Relaxed surfaces of Rh6GaIn5 (Cmmm)

Miller indices refer to the conventional cell with roughly a = 4.5 Å, b = 13.5 Å, c = 6.4 Å. A slab's termination, or an adsorbate's site, needn't be the most stable one. Unless it was free, the lattice is the bulk crystal's, which may come from another functional.

A (010) slab (2 Ga, 10 In and 12 Rh atoms), relaxed in r2SCAN:
24
Lattice="4.5026 0 0 0 6.3079 0 0 0 25.6314" pbc="T T F"
In 0 0 6.97
In 0 3.154 7.048
Rh 2.251 1.502 7.422
Rh 2.251 4.806 7.422
Ga 2.251 0 9.448
Rh 0 1.503 9.472
In 2.251 3.154 9.455
Rh 0 4.805 9.472
Rh 2.251 1.544 11.644
Rh 2.251 4.764 11.644
In 0 0 11.695
In 0 3.154 11.683
In 2.251 0 13.936
In 2.251 3.154 13.949
Rh 0 1.544 13.987
Rh 0 4.764 13.987
Ga 0 0 16.183
Rh 2.251 1.503 16.159
In 0 3.154 16.176
Rh 2.251 4.805 16.159
Rh 0 1.502 18.209
Rh 0 4.806 18.209
In 2.251 3.154 18.584
In 2.251 0 18.661

A (010) slab with H added as an adsorbate (4 Ga, 1 H, 20 In and 24 Rh atoms), relaxed in r2SCAN with the first 32 atoms held:
49
Lattice="4.5026 6.3079 0 -4.5026 6.3079 0 0 0 25.6314" pbc="T T F"
In 0 0 5.72
In 0 6.308 5.72
In 0 3.154 5.798
In 0 9.462 5.798
Rh -2.251 4.806 6.172
Rh 2.251 4.806 6.172
Rh -2.251 7.81 6.172
Rh 2.251 7.81 6.172
Rh 0 1.503 8.222
In -2.251 3.154 8.205
In 2.251 3.154 8.205
Rh 0 4.805 8.222
Ga -2.251 6.308 8.198
Ga 2.251 6.308 8.198
Rh 0 7.811 8.222
Rh 0 11.112 8.222
In 0 0 10.445
In 0 3.154 10.433
Rh -2.251 4.764 10.394
Rh 2.251 4.764 10.394
In 0 6.308 10.445
Rh -2.251 7.852 10.394
Rh 2.251 7.852 10.394
In 0 9.462 10.433
Rh 0 1.544 12.737
In -2.251 3.154 12.699
In 2.251 3.154 12.699
Rh 0 4.764 12.737
In -2.251 6.308 12.686
In 2.251 6.308 12.686
Rh 0 7.852 12.737
Rh 0 11.072 12.737
In 0 3.165 14.94
Rh -2.25 4.807 14.917
Rh 2.251 4.808 14.917
Ga 0 6.311 14.93
Rh -2.294 7.813 14.901
Rh 2.295 7.813 14.901
In 0 9.456 14.922
Ga 0 12.595 14.934
Rh 0.001 7.806 16.94
Rh 0 4.828 16.969
Rh 0 11.103 16.963
Rh 0.001 1.506 17.051
In -2.246 9.456 17.331
In 2.246 9.456 17.331
In -2.248 6.326 17.41
In 2.249 6.326 17.409
H 0.002 1.428 18.634

A (010) slab with H added as an adsorbate (4 Ga, 1 H, 20 In and 24 Rh atoms), relaxed in r2SCAN with the first 32 atoms held:
49
Lattice="4.5026 6.3079 0 -4.5026 6.3079 0 0 0 25.6314" pbc="T T F"
In 0 0 5.72
In 0 6.308 5.72
In 0 3.154 5.798
In 0 9.462 5.798
Rh -2.251 4.806 6.172
Rh 2.251 4.806 6.172
Rh -2.251 7.81 6.172
Rh 2.251 7.81 6.172
Rh 0 1.503 8.222
In -2.251 3.154 8.205
In 2.251 3.154 8.205
Rh 0 4.805 8.222
Ga -2.251 6.308 8.198
Ga 2.251 6.308 8.198
Rh 0 7.811 8.222
Rh 0 11.112 8.222
In 0 0 10.445
In 0 3.154 10.433
Rh -2.251 4.764 10.394
Rh 2.251 4.764 10.394
In 0 6.308 10.445
Rh -2.251 7.852 10.394
Rh 2.251 7.852 10.394
In 0 9.462 10.433
Rh 0 1.544 12.737
In -2.251 3.154 12.699
In 2.251 3.154 12.699
Rh 0 4.764 12.737
In -2.251 6.308 12.686
In 2.251 6.308 12.686
Rh 0 7.852 12.737
Rh 0 11.072 12.737
Ga 0 0.036 14.936
In 0 3.154 14.922
Rh -2.242 4.807 14.913
Rh 2.242 4.807 14.913
Ga 0 6.272 14.936
Rh -2.261 7.809 14.913
Rh 2.261 7.808 14.913
In 0 9.462 14.922
Rh -0.001 7.75 16.939
Rh -0.001 11.174 16.939
Rh -0.001 1.604 17.049
Rh -0.001 4.704 17.049
In -2.154 9.462 17.304
In 2.153 9.462 17.303
In -2.252 6.308 17.448
In 2.251 6.308 17.448
H 0.001 3.154 17.962

A (010) slab with CO added as an adsorbate (1 C, 4 Ga, 20 In, 1 O and 24 Rh atoms), relaxed in r2SCAN with the first 32 atoms held:
50
Lattice="4.5026 6.3079 0 -4.5026 6.3079 0 0 0 25.6314" pbc="T T F"
In 0 0 5.72
In 0 6.308 5.72
In 0 3.154 5.798
In 0 9.462 5.798
Rh -2.251 4.806 6.172
Rh 2.251 4.806 6.172
Rh -2.251 7.81 6.172
Rh 2.251 7.81 6.172
Rh 0 1.503 8.222
In -2.251 3.154 8.205
In 2.251 3.154 8.205
Rh 0 4.805 8.222
Ga -2.251 6.308 8.198
Ga 2.251 6.308 8.198
Rh 0 7.811 8.222
Rh 0 11.112 8.222
In 0 0 10.445
In 0 3.154 10.433
Rh -2.251 4.764 10.394
Rh 2.251 4.764 10.394
In 0 6.308 10.445
Rh -2.251 7.852 10.394
Rh 2.251 7.852 10.394
In 0 9.462 10.433
Rh 0 1.544 12.737
In -2.251 3.154 12.699
In 2.251 3.154 12.699
Rh 0 4.764 12.737
In -2.251 6.308 12.686
In 2.251 6.308 12.686
Rh 0 7.852 12.737
Rh 0 11.072 12.737
Ga 0 0.014 14.927
In 0 3.161 14.945
Rh -2.183 4.809 14.932
Rh 2.183 4.809 14.932
Ga 0 6.306 14.924
Rh -2.257 7.813 14.904
Rh 2.257 7.813 14.904
In 0 9.464 14.912
Rh 0 7.768 16.938
Rh 0 11.118 16.931
Rh 0 1.517 16.97
Rh 0 4.741 17.242
In -2.183 9.436 17.299
In 2.183 9.436 17.3
In -2.29 6.308 17.381
In 2.291 6.308 17.381
C 0 4.654 19.085
O 0 4.597 20.233

A (010) slab with CO added as an adsorbate (1 C, 4 Ga, 20 In, 1 O and 24 Rh atoms), relaxed in r2SCAN with the first 32 atoms held:
50
Lattice="4.5026 6.3079 0 -4.5026 6.3079 0 0 0 25.6314" pbc="T T F"
In 0 0 5.72
In 0 6.308 5.72
In 0 3.154 5.798
In 0 9.462 5.798
Rh -2.251 4.806 6.172
Rh 2.251 4.806 6.172
Rh -2.251 7.81 6.172
Rh 2.251 7.81 6.172
Rh 0 1.503 8.222
In -2.251 3.154 8.205
In 2.251 3.154 8.205
Rh 0 4.805 8.222
Ga -2.251 6.308 8.198
Ga 2.251 6.308 8.198
Rh 0 7.811 8.222
Rh 0 11.112 8.222
In 0 0 10.445
In 0 3.154 10.433
Rh -2.251 4.764 10.394
Rh 2.251 4.764 10.394
In 0 6.308 10.445
Rh -2.251 7.852 10.394
Rh 2.251 7.852 10.394
In 0 9.462 10.433
Rh 0 1.544 12.737
In -2.251 3.154 12.699
In 2.251 3.154 12.699
Rh 0 4.764 12.737
In -2.251 6.308 12.686
In 2.251 6.308 12.686
Rh 0 7.852 12.737
Rh 0 11.072 12.737
Ga 0.001 0.048 14.912
In 0.001 3.154 14.95
Rh -2.217 4.81 14.919
Rh 2.218 4.81 14.919
Ga 0.001 6.261 14.912
Rh -2.283 7.806 14.919
Rh 2.285 7.806 14.919
In 0.001 9.462 14.916
Rh 0.001 7.679 16.912
Rh 0.001 11.245 16.911
Rh 0.002 1.726 17.19
Rh 0.002 4.581 17.19
In -2.049 9.462 17.262
In 2.052 9.462 17.263
In -2.25 6.308 17.477
In 2.253 6.308 17.477
C 0.003 3.155 18.627
O 0.004 3.152 19.802

A (010) slab (4 Ga, 20 In and 24 Rh atoms), relaxed in HSE06+D4 with the first 32 atoms held:
48
Lattice="4.5026 6.3079 0 -4.5026 6.3079 0 0 0 25.6314" pbc="T T F"
In 0 0 5.72
In 0 6.308 5.72
In 0 3.154 5.798
In 0 9.462 5.798
Rh -2.251 4.806 6.172
Rh 2.251 4.806 6.172
Rh -2.251 7.81 6.172
Rh 2.251 7.81 6.172
Rh 0 1.503 8.222
In -2.251 3.154 8.205
In 2.251 3.154 8.205
Rh 0 4.805 8.222
Ga -2.251 6.308 8.198
Ga 2.251 6.308 8.198
Rh 0 7.811 8.222
Rh 0 11.112 8.222
In 0 0 10.445
In 0 3.154 10.433
Rh -2.251 4.764 10.394
Rh 2.251 4.764 10.394
In 0 6.308 10.445
Rh -2.251 7.852 10.394
Rh 2.251 7.852 10.394
In 0 9.462 10.433
Rh 0 1.544 12.737
In -2.251 3.154 12.699
In 2.251 3.154 12.699
Rh 0 4.764 12.737
In -2.251 6.308 12.686
In 2.251 6.308 12.686
Rh 0 7.852 12.737
Rh 0 11.072 12.737
Ga 0 0 14.869
In 0 3.154 14.875
Rh -2.251 4.797 14.861
Rh 2.251 4.797 14.861
Ga 0 6.308 14.869
Rh -2.251 7.819 14.861
Rh 2.251 7.819 14.861
In 0 9.462 14.875
Rh 0 1.5 16.867
Rh 0 4.808 16.867
Rh 0 7.808 16.867
Rh 0 11.116 16.867
In -2.251 3.154 17.238
In 2.251 3.154 17.238
In -2.251 6.308 17.297
In 2.251 6.308 17.297

A (010) slab with H added as an adsorbate (4 Ga, 1 H, 20 In and 24 Rh atoms), relaxed in HSE06+D4 with the first 32 atoms held:
49
Lattice="4.5026 6.3079 0 -4.5026 6.3079 0 0 0 25.6314" pbc="T T F"
In 0 0 5.72
In 0 6.308 5.72
In 0 3.154 5.798
In 0 9.462 5.798
Rh -2.251 4.806 6.172
Rh 2.251 4.806 6.172
Rh -2.251 7.81 6.172
Rh 2.251 7.81 6.172
Rh 0 1.503 8.222
In -2.251 3.154 8.205
In 2.251 3.154 8.205
Rh 0 4.805 8.222
Ga -2.251 6.308 8.198
Ga 2.251 6.308 8.198
Rh 0 7.811 8.222
Rh 0 11.112 8.222
In 0 0 10.445
In 0 3.154 10.433
Rh -2.251 4.764 10.394
Rh 2.251 4.764 10.394
In 0 6.308 10.445
Rh -2.251 7.852 10.394
Rh 2.251 7.852 10.394
In 0 9.462 10.433
Rh 0 1.544 12.737
In -2.251 3.154 12.699
In 2.251 3.154 12.699
Rh 0 4.764 12.737
In -2.251 6.308 12.686
In 2.251 6.308 12.686
Rh 0 7.852 12.737
Rh 0 11.072 12.737
Rh -2.288 7.825 14.845
Rh 2.288 7.825 14.845
In 0 3.161 14.887
Rh -2.25 4.799 14.87
Rh 2.25 4.799 14.87
Ga 0 6.309 14.873
In 0 9.459 14.876
Ga 0 12.599 14.873
Rh 0 7.802 16.847
Rh 0 1.488 16.941
Rh 0 4.819 16.881
Rh 0 11.114 16.875
In -2.245 9.446 17.235
In 2.245 9.446 17.235
In -2.243 6.33 17.302
In 2.243 6.33 17.302
H 0.001 1.343 18.514

A (010) slab with H added as an adsorbate (4 Ga, 1 H, 20 In and 24 Rh atoms), relaxed in HSE06+D4 with the first 32 atoms held:
49
Lattice="4.5026 6.3079 0 -4.5026 6.3079 0 0 0 25.6314" pbc="T T F"
In 0 0 5.72
In 0 6.308 5.72
In 0 3.154 5.798
In 0 9.462 5.798
Rh -2.251 4.806 6.172
Rh 2.251 4.806 6.172
Rh -2.251 7.81 6.172
Rh 2.251 7.81 6.172
Rh 0 1.503 8.222
In -2.251 3.154 8.205
In 2.251 3.154 8.205
Rh 0 4.805 8.222
Ga -2.251 6.308 8.198
Ga 2.251 6.308 8.198
Rh 0 7.811 8.222
Rh 0 11.112 8.222
In 0 0 10.445
In 0 3.154 10.433
Rh -2.251 4.764 10.394
Rh 2.251 4.764 10.394
In 0 6.308 10.445
Rh -2.251 7.852 10.394
Rh 2.251 7.852 10.394
In 0 9.462 10.433
Rh 0 1.544 12.737
In -2.251 3.154 12.699
In 2.251 3.154 12.699
Rh 0 4.764 12.737
In -2.251 6.308 12.686
In 2.251 6.308 12.686
Rh 0 7.852 12.737
Rh 0 11.072 12.737
Ga 0 0.03 14.875
In 0 3.154 14.868
Rh -2.245 4.799 14.866
Rh 2.245 4.799 14.866
Ga 0 6.278 14.875
Rh -2.258 7.817 14.866
Rh 2.258 7.817 14.866
In 0 9.462 14.872
Rh -0.001 1.597 16.947
Rh -0.001 4.711 16.947
Rh -0.001 7.761 16.854
Rh -0.001 11.163 16.854
In -2.165 9.462 17.223
In 2.164 9.462 17.222
In -2.252 6.308 17.324
In 2.251 6.308 17.324
H 0.001 3.154 17.83

A (010) slab with CO added as an adsorbate (1 C, 4 Ga, 20 In, 1 O and 24 Rh atoms), relaxed in HSE06+D4 with the first 32 atoms held:
50
Lattice="4.5026 6.3079 0 -4.5026 6.3079 0 0 0 25.6314" pbc="T T F"
In 0 0 5.72
In 0 6.308 5.72
In 0 3.154 5.798
In 0 9.462 5.798
Rh -2.251 4.806 6.172
Rh 2.251 4.806 6.172
Rh -2.251 7.81 6.172
Rh 2.251 7.81 6.172
Rh 0 1.503 8.222
In -2.251 3.154 8.205
In 2.251 3.154 8.205
Rh 0 4.805 8.222
Ga -2.251 6.308 8.198
Ga 2.251 6.308 8.198
Rh 0 7.811 8.222
Rh 0 11.112 8.222
In 0 0 10.445
In 0 3.154 10.433
Rh -2.251 4.764 10.394
Rh 2.251 4.764 10.394
In 0 6.308 10.445
Rh -2.251 7.852 10.394
Rh 2.251 7.852 10.394
In 0 9.462 10.433
Rh 0 1.544 12.737
In -2.251 3.154 12.699
In 2.251 3.154 12.699
Rh 0 4.764 12.737
In -2.251 6.308 12.686
In 2.251 6.308 12.686
Rh 0 7.852 12.737
Rh 0 11.072 12.737
Ga 0 0.014 14.867
In 0 3.158 14.888
Rh -2.184 4.798 14.877
Rh 2.184 4.798 14.877
Ga 0 6.307 14.862
Rh -2.257 7.821 14.862
Rh 2.257 7.821 14.862
In 0 9.46 14.863
Rh 0 11.119 16.84
Rh 0 1.527 16.883
Rh 0 7.762 16.855
Rh 0 4.757 17.111
In -2.178 9.446 17.214
In 2.179 9.446 17.214
In -2.299 6.305 17.272
In 2.3 6.305 17.272
C 0 4.718 18.949
O 0 4.694 20.091
